Relaxed point defects in Li4Cs8SbAs3Ge12 (R3)

Each is one defect in a periodic cell, named by the atoms that it adds and removes. Nearby atoms may have rearranged, and its site needn't be the most stable one. Unless it was free, the lattice is the bulk crystal's, which may come from another functional.

One Li vacancy (As6Cs16Ge24Li7Sb2, charge -1), relaxed in r2SCAN:
55
Lattice="-6.8045 -11.7858 0 -13.609 0 0 0 -7.8572 -11.1943" pbc="T T T"
Cs -13.561 -15.735 -9.937
Cs -6.719 -15.721 -9.801
Cs -10.176 -9.893 -9.807
Cs -3.396 -9.806 -9.79
Ge -10.188 -13.804 -9.591
Ge -16.972 -13.715 -9.583
Ge -6.857 -7.842 -9.597
Sb -13.575 -7.873 -9.439
Cs -13.586 -11.763 -8.363
Cs -10.217 -5.893 -8.365
Cs -3.362 -5.929 -8.363
Cs -6.797 -11.791 -8.317
Li -17.111 -13.736 -6.937
Li -10.18 -13.663 -6.946
Li -6.776 -7.919 -6.945
Ge -14.892 -14.968 -6.266
Ge -12.356 -14.979 -6.281
Ge -6.814 -5.376 -6.28
Ge -11.587 -9.083 -6.159
Ge -13.53 -5.433 -6.154
Ge -8.115 -15.068 -6.113
Ge -16.929 -11.256 -6.109
As -10.183 -11.213 -6.057
As -4.664 -9.148 -6.054
Ge -15.733 -9.011 -6.144
Ge -9.027 -9.011 -6.107
As -19.226 -14.947 -6.041
Cs -6.779 -11.794 -4.267
Cs -13.541 -11.778 -4.234
Cs -3.364 -5.959 -4.235
Cs -10.211 -5.885 -4.223
Ge -16.945 -9.831 -4.03
Ge -10.257 -9.743 -4.033
Ge -13.659 -3.984 -4.031
Sb -6.787 -3.931 -3.994
Cs -13.604 -7.86 -2.901
Cs -17.055 -13.718 -2.805
Cs -10.138 -13.724 -2.796
Cs -6.799 -7.922 -2.796
Li -10.263 -9.862 -1.392
Li -17.045 -9.748 -1.4
Li -13.551 -3.935 -1.393
Li -6.818 -3.923 -1.234
Ge -19.159 -11.063 -0.57
Ge -13.617 -1.442 -0.569
Ge -14.924 -11.055 -0.491
As -12.405 -11.095 -0.476
Ge -8.072 -11.043 -0.545
Ge -10.184 -7.379 -0.484
As -17.012 -7.279 -0.465
As -11.419 -5.186 -0.476
Ge -8.914 -5.218 -0.461
Ge -15.738 -5.127 -0.474
Ge -4.649 -5.105 -0.461
Ge -6.864 -1.454 -0.467

One Ge vacancy (As6Cs16Ge23Li8Sb2, charge +2), relaxed in r2SCAN:
55
Lattice="-6.8045 -11.7858 0 -13.609 0 0 0 -7.8572 -11.1943" pbc="T T T"
Cs -13.6 -15.743 -9.979
Cs -6.71 -15.693 -9.818
Cs -10.151 -9.867 -9.845
Cs -3.391 -9.81 -9.81
Ge -10.195 -13.825 -9.69
Ge -16.957 -13.717 -9.587
Sb -13.591 -7.846 -9.585
Ge -6.853 -7.811 -9.603
Cs -17.061 -17.708 -8.471
Cs -13.596 -11.698 -8.456
Cs -3.332 -5.952 -8.46
Cs -6.692 -11.718 -8.4
Li -9.805 -13.426 -7.177
Li -17.199 -13.704 -7.009
Li -6.693 -7.995 -7.012
Li -13.612 -7.849 -6.837
Ge -15.075 -15.145 -6.115
Ge -8.134 -15.026 -6.069
Ge -16.946 -11.299 -6.072
As -10.21 -11.188 -6.104
Ge -15.687 -9.138 -6.051
As -4.574 -9.108 -6.077
Ge -11.453 -9.028 -6.083
Ge -8.932 -9.001 -6.052
Ge -7.015 -5.451 -6.124
Ge -13.675 -5.396 -6.063
As -19.214 -15.039 -6.037
Cs -6.75 -11.798 -4.329
Cs -13.562 -11.674 -4.106
Cs -10.507 -6.031 -4.111
Cs -3.308 -6.047 -4.119
Ge -16.986 -9.872 -3.993
Ge -10.17 -9.808 -4.006
Sb -6.952 -4.019 -3.953
Ge -13.688 -3.917 -3.985
Cs -17.093 -13.707 -2.764
Cs -6.765 -7.969 -2.768
Cs -13.657 -7.895 -2.74
Cs -3.308 -1.918 -2.713
Li -10.294 -9.87 -1.39
Li -17.026 -9.73 -1.376
Li -13.563 -3.96 -1.367
Li -6.758 -3.886 -1.15
Ge -19.154 -11.067 -0.675
Ge -8.078 -11.032 -0.662
Ge -13.632 -1.448 -0.661
Ge -10.166 -7.371 -0.578
Ge -8.894 -5.225 -0.59
As -12.399 -11.062 -0.465
Ge -14.922 -11.041 -0.493
As -17.007 -7.29 -0.451
As -11.397 -5.154 -0.535
Ge -15.72 -5.141 -0.474
Ge -4.624 -5.112 -0.465
Ge -6.847 -1.421 -0.474

One Ge vacancy (As6Cs16Ge23Li8Sb2, charge -2), relaxed in r2SCAN:
55
Lattice="-6.8045 -11.7858 0 -13.609 0 0 0 -7.8572 -11.1943" pbc="T T T"
Cs -13.574 -15.763 -9.9
Cs -6.718 -15.709 -9.812
Cs -10.154 -9.883 -9.778
Cs -3.388 -9.844 -9.816
Ge -16.978 -13.7 -9.574
Ge -6.814 -7.886 -9.595
Sb -13.517 -7.844 -9.62
Ge -10.324 -13.833 -9.399
Cs -3.373 -6.015 -8.47
Cs -13.586 -11.763 -8.428
Cs -16.838 -17.583 -8.296
Cs -6.842 -11.816 -8.326
Li -16.975 -13.911 -6.889
Li -6.767 -7.751 -6.899
Li -13.607 -7.806 -6.827
Li -11.93 -14.83 -6.482
Ge -14.616 -14.82 -6.373
Ge -6.485 -5.239 -6.377
As -19.334 -14.94 -6.158
Ge -8.307 -14.95 -6.148
Ge -16.975 -11.348 -6.093
Ge -15.717 -9.174 -6.105
Ge -8.903 -9.095 -6.13
As -4.618 -9.148 -6.096
Ge -11.416 -8.96 -6.064
Ge -13.739 -5.321 -6.131
As -10.288 -11.221 -6.018
Cs -6.779 -11.791 -4.335
Cs -9.888 -5.689 -4.334
Cs -13.522 -11.73 -4.232
Cs -3.342 -6.002 -4.232
Ge -13.731 -3.866 -4.077
Sb -6.504 -3.756 -4.076
Ge -16.974 -9.881 -4.026
Ge -10.138 -9.686 -4.004
Cs -6.758 -7.744 -2.862
Cs -10.116 -2.02 -2.863
Cs -10.142 -13.679 -2.765
Cs -13.454 -7.748 -2.803
Li -10.264 -9.789 -1.379
Li -16.952 -9.707 -1.395
Li -13.525 -3.969 -1.431
Li -6.904 -3.999 -1.401
Ge -19.117 -11.026 -0.726
Ge -8.043 -11.025 -0.682
Ge -13.569 -1.43 -0.71
Ge -14.896 -11.097 -0.48
As -12.382 -11.131 -0.492
As -17.003 -7.261 -0.459
Ge -15.753 -5.099 -0.47
Ge -4.67 -5.097 -0.467
Ge -6.836 -1.505 -0.477
Ge -10.167 -7.365 -0.362
As -11.432 -5.209 -0.409
Ge -8.938 -5.192 -0.224

One Ge vacancy (As6Cs16Ge23Li8Sb2, charge -4), relaxed in r2SCAN:
55
Lattice="-6.8045 -11.7858 0 -13.609 0 0 0 -7.8572 -11.1943" pbc="T T T"
Cs -13.559 -15.763 -9.935
Cs -10.202 -9.886 -9.86
Cs -6.759 -15.734 -9.812
Cs -3.401 -9.757 -9.7
Ge -10.236 -13.863 -9.583
Ge -16.979 -13.707 -9.583
Ge -6.867 -7.826 -9.547
Sb -13.531 -7.907 -9.255
Cs -17.023 -17.621 -8.438
Cs -13.566 -11.818 -8.384
Cs -3.384 -6.065 -8.33
Cs -6.918 -11.667 -8.191
Li -17.038 -13.479 -6.878
Li -10.201 -13.544 -6.862
Li -6.839 -8.055 -6.836
Ge -14.909 -15.002 -6.31
Ge -12.36 -15.023 -6.252
Ge -16.497 -10.935 -6.273
Li -12.132 -9.005 -6.272
Ge -9.424 -8.819 -6.287
Ge -6.83 -5.428 -6.294
Ge -8.156 -15.077 -6.174
As -10.513 -11.095 -6.227
Ge -14.994 -8.846 -6.176
Ge -13.526 -5.436 -6.182
As -19.266 -14.851 -6.073
As -4.988 -9.566 -5.842
Cs -7.364 -11.795 -4.307
Cs -3.419 -5.978 -4.346
Cs -13.505 -11.817 -4.185
Ge -16.653 -9.592 -4.219
Ge -10.521 -9.609 -4.178
Cs -10.255 -5.895 -4.25
Ge -13.694 -3.95 -4.078
Sb -6.872 -3.966 -4.005
Cs -17.198 -13.386 -3.053
Cs -6.864 -8.106 -2.973
Cs -13.66 -7.813 -2.833
Cs -3.451 -1.973 -2.721
Li -10.253 -9.895 -1.607
Li -17.039 -9.802 -1.569
Li -13.562 -3.865 -1.409
Li -6.883 -3.918 -1.224
As -12.404 -11.116 -0.458
Ge -19.213 -11.037 -0.5
Ge -14.926 -11.04 -0.469
Ge -8.145 -11.013 -0.471
Ge -10.216 -7.419 -0.505
As -17.071 -7.273 -0.478
As -11.439 -5.206 -0.484
Ge -15.768 -5.13 -0.497
Ge -13.667 -1.407 -0.452
Ge -8.938 -5.258 -0.436
Ge -4.678 -5.077 -0.441
Ge -6.906 -1.455 -0.413

One Ge vacancy (As6Cs16Ge23Li8Sb2, charge -3, atomic moments summing to 0.3 μB), relaxed in r2SCAN:
55
Lattice="-6.8045 -11.7858 0 -13.609 0 0 0 -7.8572 -11.1943" pbc="T T T"
Cs -13.544 -15.754 -9.924
Cs -6.758 -15.759 -9.789
Cs -10.179 -9.885 -9.826
Cs -3.371 -9.777 -9.77
Ge -10.21 -13.835 -9.588
Ge -16.987 -13.73 -9.598
Ge -6.848 -7.819 -9.575
Sb -13.496 -7.933 -9.213
Cs -16.991 -17.625 -8.443
Cs -13.593 -11.837 -8.398
Cs -3.345 -5.99 -8.389
Cs -6.865 -11.725 -8.313
Li -17.087 -13.702 -6.921
Li -10.172 -13.525 -6.882
Li -6.933 -8.028 -6.857
Li -12.01 -8.924 -6.416
Ge -14.861 -15 -6.284
Ge -9.366 -8.849 -6.262
Ge -6.792 -5.423 -6.257
Ge -12.313 -15.025 -6.249
Ge -16.881 -11.191 -6.163
As -10.514 -11.096 -6.232
Ge -8.14 -15.06 -6.137
As -4.648 -9.1 -6.128
Ge -15.52 -9.025 -6.125
Ge -13.514 -5.418 -6.137
As -19.249 -14.9 -6.034
Cs -7.136 -11.584 -4.455
Cs -3.381 -5.972 -4.279
Cs -10.222 -5.897 -4.257
Cs -13.573 -11.799 -4.215
Ge -10.568 -9.602 -4.2
Ge -16.941 -9.777 -4.09
Ge -13.691 -3.94 -4.031
Sb -6.81 -3.945 -3.984
Cs -6.918 -8.011 -2.865
Cs -17.205 -13.603 -2.843
Cs -10.153 -13.621 -2.829
Cs -13.658 -7.826 -2.83
Li -10.24 -9.871 -1.63
Li -17.109 -9.805 -1.443
Li -13.565 -3.867 -1.371
Li -6.853 -3.905 -1.223
As -12.397 -11.09 -0.481
Ge -14.921 -11.039 -0.477
Ge -8.134 -11.019 -0.547
Ge -10.211 -7.402 -0.502
As -17.053 -7.283 -0.494
As -11.424 -5.185 -0.48
Ge -8.923 -5.245 -0.454
Ge -15.756 -5.137 -0.492
Ge -4.667 -5.092 -0.462
Ge -19.218 -11.046 -0.42
Ge -13.672 -1.412 -0.415
Ge -6.876 -1.442 -0.442

One Sb vacancy (As6Cs16Ge24Li8Sb, charge +1), relaxed in r2SCAN:
55
Lattice="-6.8045 -11.7858 0 -13.609 0 0 0 -7.8572 -11.1943" pbc="T T T"
Cs -13.567 -15.739 -9.922
Cs -6.726 -15.647 -9.811
Cs -10.147 -9.915 -9.791
Cs -3.473 -9.841 -9.805
Ge -10.181 -13.8 -9.592
Ge -16.985 -13.708 -9.587
Ge -6.857 -7.853 -9.599
Cs -16.923 -17.628 -8.364
Cs -10.288 -17.642 -8.364
Cs -13.589 -11.889 -8.367
Cs -6.801 -11.791 -8.413
Li -17.097 -13.778 -6.969
Li -10.221 -13.658 -6.977
Li -6.743 -7.892 -6.976
Li -13.612 -7.852 -6.694
Ge -14.886 -14.968 -6.263
Ge -12.351 -14.991 -6.274
Ge -6.821 -5.38 -6.27
As -19.213 -15.015 -6.085
Ge -8.125 -14.979 -6.101
Ge -16.991 -11.308 -6.088
As -10.202 -11.211 -6.078
Ge -15.729 -9.151 -6.123
Ge -8.928 -9.053 -6.089
As -4.617 -9.112 -6.089
Ge -11.436 -9.043 -6.096
Ge -13.669 -5.366 -6.125
Cs -6.783 -11.795 -4.488
Cs -13.528 -11.783 -4.204
Cs -3.371 -5.959 -4.202
Cs -10.21 -5.885 -4.19
Ge -16.979 -9.856 -4.018
Ge -10.171 -9.779 -4.017
Ge -13.666 -3.927 -4.024
Sb -6.788 -3.931 -3.994
Cs -17.013 -13.756 -2.81
Cs -10.186 -13.739 -2.791
Cs -6.787 -7.873 -2.796
Cs -13.6 -7.863 -2.717
Li -10.276 -9.859 -1.366
Li -17.031 -9.737 -1.363
Li -13.546 -3.953 -1.359
Li -6.817 -3.926 -1.243
Ge -19.205 -11.092 -0.603
Ge -8.012 -11.086 -0.648
Ge -13.608 -1.391 -0.593
Ge -14.927 -11.067 -0.486
As -12.41 -11.093 -0.471
Ge -10.171 -7.38 -0.478
As -16.997 -7.28 -0.459
As -11.423 -5.198 -0.468
Ge -8.921 -5.208 -0.47
Ge -15.741 -5.116 -0.468
Ge -4.65 -5.116 -0.48
Ge -6.861 -1.458 -0.475

One Sb vacancy (As6Cs16Ge24Li8Sb, charge -1, atomic moments summing to 0.7 μB), relaxed in r2SCAN:
55
Lattice="-6.8045 -11.7858 0 -13.609 0 0 0 -7.8572 -11.1943" pbc="T T T"
Ge -12.824 -7.41 -10.278
Cs -13.569 -15.741 -9.968
Cs -6.737 -15.661 -9.794
Cs -10.137 -9.913 -9.789
Cs -3.333 -9.75 -9.829
Ge -10.195 -13.811 -9.636
Ge -16.949 -13.724 -9.639
Ge -6.845 -7.817 -9.637
Cs -10.153 -17.671 -8.483
Cs -13.552 -11.758 -8.498
Cs -6.751 -11.768 -8.352
Cs -16.919 -17.609 -8.321
Li -13.455 -7.765 -7.552
Li -17.079 -13.738 -6.99
Li -10.168 -13.646 -6.991
Li -6.737 -7.893 -6.989
Ge -14.858 -14.957 -6.285
Ge -12.324 -14.96 -6.299
Ge -6.775 -5.36 -6.294
Ge -11.515 -9.033 -6.173
Ge -13.606 -5.428 -6.188
As -19.202 -15.016 -6.108
Ge -8.102 -15.036 -6.112
Ge -16.934 -11.273 -6.07
As -10.192 -11.179 -6.12
Ge -15.705 -9.06 -6.074
As -4.622 -9.134 -6.079
Ge -8.978 -9.001 -6.098
Cs -13.517 -11.793 -4.259
Cs -6.782 -11.816 -4.261
Cs -3.369 -5.941 -4.251
Cs -10.208 -5.885 -4.234
Ge -10.266 -9.749 -4.057
Ge -13.625 -4.027 -4.062
Ge -16.984 -9.831 -3.97
Sb -6.753 -3.911 -4.012
Cs -13.619 -7.881 -2.835
Cs -6.85 -7.884 -2.814
Cs -10.247 -1.986 -2.781
Cs -10.044 -13.68 -2.729
Li -10.156 -9.915 -1.39
Li -13.538 -3.829 -1.395
Li -6.804 -3.917 -1.239
Li -17.473 -10.016 -1.033
As -12.473 -11.042 -0.556
Ge -7.918 -10.972 -0.64
Ge -15.714 -5.218 -0.564
Ge -13.584 -1.417 -0.558
Ge -15.014 -11.088 -0.492
Ge -10.185 -7.389 -0.526
As -17.083 -7.342 -0.493
As -11.421 -5.188 -0.517
Ge -8.915 -5.224 -0.495
Ge -4.627 -5.106 -0.499
Ge -6.864 -1.442 -0.486

One Sb vacancy (As6Cs16Ge24Li8Sb, charge -3), loosely relaxed in r2SCAN:
55
Lattice="-6.8045 -11.7858 0 -13.609 0 0 0 -7.8572 -11.1943" pbc="T T T"
Ge -19.132 -18.911 -11.172
Ge -13.634 -9.327 -11.172
Cs -13.548 -15.746 -9.995
Cs -6.686 -15.718 -9.821
Cs -10.177 -9.897 -9.814
Cs -3.4 -9.826 -9.803
Ge -10.206 -13.833 -9.62
Ge -16.932 -13.723 -9.634
Ge -6.853 -7.805 -9.641
Li -13.49 -7.927 -8.963
Cs -16.951 -17.657 -8.411
Cs -13.581 -11.842 -8.408
Cs -3.349 -5.914 -8.377
Cs -6.8 -11.796 -8.168
Li -17.095 -13.753 -6.95
Li -10.184 -13.636 -6.95
Li -6.8 -7.938 -6.96
Ge -14.876 -14.997 -6.252
Ge -11.644 -9.027 -6.296
Ge -12.341 -14.993 -6.241
Ge -15.772 -9.023 -6.232
Ge -13.53 -5.385 -6.23
Ge -6.792 -5.397 -6.241
Ge -16.941 -11.282 -6.056
As -10.264 -11.167 -6.099
Ge -9.085 -8.976 -6.111
Ge -8.115 -15.022 -6.04
As -19.229 -14.905 -5.985
As -4.701 -9.193 -6.01
Cs -13.542 -11.791 -4.256
Cs -3.391 -5.954 -4.199
Cs -10.21 -5.877 -4.234
Ge -10.379 -9.695 -4.069
Ge -16.874 -9.783 -4.017
Ge -13.65 -4.066 -4.005
Sb -6.792 -3.938 -3.959
Cs -6.76 -11.808 -3.773
Cs -13.6 -7.863 -2.906
Cs -10.05 -13.649 -2.67
Cs -6.841 -8.044 -2.686
Cs -10.317 -1.889 -2.662
Li -10.03 -9.986 -1.352
Li -17.233 -9.869 -1.338
Li -13.552 -3.719 -1.326
Li -6.828 -3.917 -1.172
As -12.374 -11.088 -0.515
Ge -14.922 -11.016 -0.543
Ge -10.173 -7.433 -0.502
As -17.015 -7.284 -0.53
Ge -8.914 -5.256 -0.474
As -11.427 -5.22 -0.52
Ge -15.715 -5.115 -0.544
Ge -4.634 -5.093 -0.471
Ge -6.876 -1.431 -0.492
Ge -8.045 -11.059 -0.121

One Sb vacancy (As6Cs16Ge24Li8Sb, charge -2, atomic moments summing to 0.3 μB), relaxed in r2SCAN:
55
Lattice="-6.8045 -11.7858 0 -13.609 0 0 0 -7.8572 -11.1943" pbc="T T T"
Ge -19.277 -18.809 -10.891
Ge -13.827 -9.257 -10.88
Cs -13.534 -15.753 -9.971
Cs -6.677 -15.587 -9.772
Cs -10.189 -9.881 -9.816
Ge -16.912 -13.752 -9.678
Cs -3.516 -9.928 -9.739
Ge -10.209 -13.806 -9.624
Ge -6.868 -7.815 -9.624
Li -13.381 -7.994 -8.568
Cs -3.261 -5.977 -8.497
Cs -16.912 -17.59 -8.406
Cs -13.61 -11.911 -8.396
Cs -6.847 -11.776 -8.265
Li -17.08 -13.75 -6.996
Li -10.167 -13.674 -6.959
Li -6.77 -7.928 -6.961
Ge -14.858 -14.994 -6.263
Ge -12.322 -15.001 -6.271
Ge -11.608 -9.048 -6.288
Ge -6.777 -5.398 -6.265
Ge -15.744 -9.054 -6.169
Ge -13.517 -5.415 -6.17
Ge -8.092 -15.044 -6.063
Ge -16.941 -11.294 -6.052
As -10.235 -11.188 -6.122
Ge -9.052 -8.999 -6.139
As -19.202 -14.941 -6.039
As -4.676 -9.186 -6.028
Cs -3.362 -5.957 -4.274
Cs -13.531 -11.792 -4.245
Cs -10.186 -5.889 -4.238
Cs -6.774 -11.802 -4.083
Ge -10.365 -9.705 -4.105
Ge -16.921 -9.817 -3.993
Ge -13.612 -3.997 -3.999
Sb -6.759 -3.942 -3.983
Cs -13.624 -7.848 -2.85
Cs -6.823 -8.014 -2.674
Cs -10.285 -1.909 -2.688
Cs -3.249 -1.883 -2.642
Li -10.144 -9.922 -1.41
Li -17.286 -9.895 -1.264
Li -13.564 -3.659 -1.258
Li -6.806 -3.925 -1.201
As -16.999 -7.306 -0.573
Ge -15.692 -5.129 -0.576
As -12.392 -11.101 -0.5
Ge -8.016 -11.062 -0.491
Ge -14.941 -11.03 -0.521
Ge -10.189 -7.388 -0.514
As -11.438 -5.177 -0.511
Ge -8.929 -5.217 -0.482
Ge -4.609 -5.115 -0.521
Ge -6.89 -1.439 -0.479

One As vacancy (As5Cs16Ge24Li8Sb2, charge +1), relaxed in r2SCAN:
55
Lattice="-6.8045 -11.7858 0 -13.609 0 0 0 -7.8572 -11.1943" pbc="T T T"
Cs -13.57 -15.736 -9.915
Cs -10.197 -9.85 -9.946
Cs -6.737 -15.716 -9.819
Cs -3.409 -9.784 -9.795
Ge -10.18 -13.762 -9.635
Ge -16.987 -13.717 -9.588
Sb -13.6 -7.843 -9.59
Ge -6.863 -7.842 -9.6
Cs -13.693 -11.819 -8.454
Cs -16.989 -17.652 -8.401
Cs -6.714 -11.802 -8.425
Cs -3.427 -5.917 -8.405
Li -10.203 -13.891 -7.08
Li -17.107 -13.764 -6.964
Li -6.747 -7.917 -6.976
Li -13.613 -7.865 -6.841
Ge -12.39 -14.939 -6.261
Ge -6.833 -5.379 -6.258
Ge -14.916 -14.975 -6.238
As -19.208 -15.011 -6.061
Ge -8.1 -14.955 -6.053
Ge -16.984 -11.297 -6.084
Ge -15.718 -9.138 -6.065
Ge -11.405 -9.101 -6.054
Ge -8.985 -9.111 -6.08
As -4.614 -9.112 -6.081
Ge -13.66 -5.375 -6.05
Cs -6.671 -11.813 -4.262
Cs -3.369 -5.97 -4.221
Cs -13.656 -11.787 -4.127
Ge -10.171 -9.793 -4.075
Cs -10.233 -5.694 -4.126
Ge -16.998 -9.853 -4.004
Ge -13.655 -3.91 -3.984
Sb -6.775 -3.925 -3.98
Cs -17.023 -13.706 -2.793
Cs -6.776 -7.875 -2.792
Cs -13.611 -7.849 -2.762
Cs -3.378 -2.018 -2.69
Li -10.296 -9.859 -1.389
Li -17.02 -9.726 -1.38
Li -13.56 -3.955 -1.36
Li -6.816 -3.91 -1.235
Ge -19.157 -11.05 -0.672
Ge -8.081 -11.029 -0.669
Ge -13.629 -1.441 -0.669
As -12.411 -11.087 -0.473
Ge -14.926 -11.048 -0.484
Ge -10.184 -7.362 -0.516
As -17.019 -7.28 -0.464
As -11.431 -5.178 -0.496
Ge -8.919 -5.201 -0.503
Ge -15.749 -5.128 -0.473
Ge -4.659 -5.111 -0.468
Ge -6.862 -1.449 -0.468

One As vacancy (As5Cs16Ge24Li8Sb2, charge -3), relaxed in r2SCAN:
55
Lattice="-6.8045 -11.7858 0 -13.609 0 0 0 -7.8572 -11.1943" pbc="T T T"
Cs -13.588 -15.706 -9.937
Cs -6.743 -15.684 -9.806
Cs -10.168 -9.857 -9.83
Cs -3.414 -9.765 -9.8
Ge -16.934 -13.686 -9.613
Sb -13.613 -7.833 -9.565
Ge -6.863 -7.837 -9.538
Ge -10.198 -13.691 -9.433
Cs -10.248 -17.65 -8.367
Cs -6.684 -11.755 -8.416
Cs -13.575 -11.681 -8.384
Cs -10.227 -6.037 -8.32
Li -17.064 -13.784 -6.97
Li -7.084 -8.155 -6.872
Li -9.994 -12.706 -6.785
Li -13.481 -7.821 -6.742
Ge -9.155 -10.064 -6.355
Ge -14.828 -14.985 -6.293
Ge -6.703 -5.385 -6.322
Ge -12.255 -14.882 -6.21
As -19.253 -14.986 -6.121
Ge -8.194 -14.799 -6.14
Ge -16.969 -11.269 -6.108
Ge -11.521 -9.211 -6.075
Ge -15.703 -9.105 -6.093
As -4.654 -9.097 -6.077
Ge -13.817 -5.285 -6.148
Cs -6.734 -11.788 -4.305
Cs -10.166 -6.053 -4.327
Cs -13.527 -11.833 -4.228
Cs -3.348 -5.984 -4.164
Ge -13.728 -3.846 -4.064
Ge -10.206 -9.907 -4.045
Ge -16.98 -9.848 -4.027
Sb -6.814 -3.971 -4
Cs -13.357 -7.978 -2.938
Cs -10.175 -13.628 -2.768
Cs -6.947 -7.985 -2.845
Cs -10.22 -2.014 -2.813
Li -10.287 -9.753 -1.534
Li -17.029 -9.755 -1.393
Li -13.533 -3.964 -1.406
Li -6.819 -3.92 -1.224
Ge -19.204 -11.023 -0.667
Ge -8.129 -11.021 -0.664
Ge -13.684 -1.442 -0.639
As -12.403 -11.06 -0.473
Ge -15.707 -5.153 -0.516
Ge -4.609 -5.091 -0.497
Ge -14.924 -11.054 -0.44
As -17.08 -7.324 -0.436
Ge -8.9 -5.225 -0.366
As -11.396 -5.142 -0.398
Ge -6.84 -1.433 -0.434
Ge -10.208 -7.36 -0.323

One As vacancy (As5Cs16Ge24Li8Sb2, charge -2, atomic moments summing to 0.3 μB), relaxed in r2SCAN:
55
Lattice="-6.8045 -11.7858 0 -13.609 0 0 0 -7.8572 -11.1943" pbc="T T T"
Cs -13.566 -15.709 -9.927
Cs -6.719 -15.685 -9.828
Cs -10.157 -9.872 -9.846
Cs -3.404 -9.78 -9.815
Ge -16.947 -13.692 -9.598
Sb -13.596 -7.83 -9.571
Ge -10.189 -13.726 -9.502
Ge -6.874 -7.85 -9.522
Cs -6.716 -11.786 -8.408
Cs -3.433 -5.879 -8.372
Cs -13.514 -11.689 -8.314
Cs -10.207 -6.01 -8.28
Li -17.054 -13.773 -6.951
Li -10.013 -13.037 -6.889
Li -7.131 -8.235 -6.867
Li -13.517 -7.831 -6.759
Ge -14.818 -14.985 -6.298
Ge -12.251 -14.931 -6.253
Ge -9.286 -10.269 -6.335
Ge -6.739 -5.416 -6.288
As -19.235 -14.987 -6.107
Ge -8.166 -14.871 -6.134
Ge -16.974 -11.259 -6.116
Ge -15.736 -9.077 -6.115
As -4.682 -9.105 -6.096
Ge -13.755 -5.312 -6.144
Ge -11.484 -9.066 -5.995
Cs -6.712 -11.81 -4.317
Cs -13.574 -11.794 -4.19
Cs -3.347 -5.965 -4.181
Cs -10.217 -5.887 -4.213
Ge -13.707 -3.875 -4.054
Ge -16.993 -9.823 -4.042
Ge -10.223 -9.782 -4.017
Sb -6.773 -3.932 -4.007
Cs -13.402 -7.96 -2.91
Cs -6.954 -7.954 -2.878
Cs -17.011 -13.741 -2.79
Cs -10.183 -13.57 -2.848
Li -10.31 -9.769 -1.488
Li -17.009 -9.73 -1.401
Li -13.533 -3.945 -1.404
Li -6.815 -3.903 -1.24
Ge -19.191 -11.016 -0.676
Ge -8.12 -11.003 -0.656
Ge -13.653 -1.412 -0.663
As -16.998 -7.274 -0.464
Ge -15.714 -5.118 -0.492
Ge -4.624 -5.093 -0.481
As -12.397 -11.062 -0.431
Ge -14.915 -11.046 -0.433
Ge -10.203 -7.358 -0.383
Ge -8.902 -5.217 -0.415
As -11.401 -5.144 -0.429
Ge -6.841 -1.431 -0.426

One interstitial Cs atom (As6Cs17Ge24Li8Sb2, charge +1), loosely relaxed in r2SCAN:
57
Lattice="-6.8045 -11.7858 0 -13.609 0 0 0 -7.8572 -11.1943" pbc="T T T"
Cs -13.596 -15.768 -9.85
Cs -10.226 -9.871 -9.819
Cs -3.348 -9.811 -9.805
Ge -6.792 -7.897 -9.702
Ge -10.092 -13.885 -9.589
Sb -13.599 -7.549 -9.639
Ge -16.839 -13.656 -9.366
Cs -5.909 -15.747 -8.574
Cs -6.823 -11.705 -8.359
Cs -9.792 -6.17 -8.367
Cs -3.395 -5.868 -8.354
Cs -13.539 -11.755 -8.283
Li -6.65 -7.932 -7.131
Li -10.076 -13.749 -6.925
Li -13.518 -7.722 -6.824
Li -17.044 -13.778 -6.705
Ge -6.717 -5.397 -6.29
Ge -14.825 -15.019 -6.227
Ge -12.286 -14.997 -6.222
Ge -8.894 -9.133 -6.189
As -4.483 -9.117 -6.229
Ge -16.839 -11.278 -6.115
As -10.2 -11.249 -6.106
Ge -15.593 -9.098 -6.112
Ge -11.408 -9.047 -6.098
Ge -8.003 -15.005 -5.737
Ge -13.534 -5.392 -5.532
As -19.108 -14.991 -5.376
Cs -6.731 -11.811 -4.312
Cs -13.498 -11.824 -4.245
Cs -10.138 -5.945 -4.153
Ge -16.923 -9.793 -4.074
Ge -10.085 -9.792 -4.058
Cs -3.299 -5.946 -4.1
Sb -6.736 -4.021 -3.965
Cs -6.592 -7.971 -3.666
Ge -13.782 -3.916 -3.517
Cs -13.638 -7.947 -2.701
Cs -3.45 -1.99 -2.717
Cs -10.152 -1.923 -2.688
Li -10.359 -9.825 -1.435
Li -17.053 -9.717 -1.413
Li -6.867 -4.026 -1.194
Li -13.739 -3.971 -0.989
Ge -19.241 -11.079 -0.854
Ge -8.185 -11.214 -0.782
As -12.409 -11.159 -0.594
Ge -10.544 -7.248 -0.571
Ge -9.217 -5.085 -0.581
Ge -6.876 -1.514 -0.551
Ge -14.923 -11.105 -0.548
Ge -13.593 -1.486 -0.487
Ge -15.901 -5.175 -0.412
Cs -7.297 -7.908 -0.34
As -17.06 -7.371 -0.156
As -11.647 -5.084 -0.168
Ge -4.781 -5.239 -0.139
